Relaxed crystal structures

TaTe2 (P-3m1), no spin, relaxed in r2SCAN+D4:
{"group": "P-3m1", "cell": {"a": 3.709, "c": 6.991}, "sites": [["Ta", "1a", 0, 0, 0], ["Te", "2d", "1/3", "2/3", 0.2564]]}

TaNbTe4 (P1), relaxed in r2SCAN+D4:
{"group": "P1", "cell": {"a": 7.342, "b": 7.686, "c": 9.894, "alpha": 110.45, "beta": 100.69, "gamma": 103.83}, "sites": [["Ta", "1a", 0, 0, 0], ["Ta", "1a", 0.1743, 0.9869, 0.7086], ["Ta", "1a", 0.6733, 0.9869, 0.7084], ["Nb", "1a", 0.3486, 0.974, 0.42], ["Nb", "1a", 0.4994, 0.9997, 0.9982], ["Nb", "1a", 0.8484, 0.974, 0.4202], ["Te", "1a", 0.0238, 0.6921, 0.4042], ["Te", "1a", 0.1307, 0.1953, 0.3276], ["Te", "1a", 0.2171, 0.7794, 0.0906], ["Te", "1a", 0.3231, 0.2809, 0.0147], ["Te", "1a", 0.3573, 0.7071, 0.7221], ["Te", "1a", 0.4907, 0.267, 0.6962], ["Te", "1a", 0.5241, 0.6919, 0.4041], ["Te", "1a", 0.6306, 0.1948, 0.3276], ["Te", "1a", 0.7179, 0.7795, 0.0907], ["Te", "1a", 0.8247, 0.2808, 0.0146], ["Te", "1a", 0.8581, 0.7083, 0.7243], ["Te", "1a", 0.9907, 0.2668, 0.6959]]}
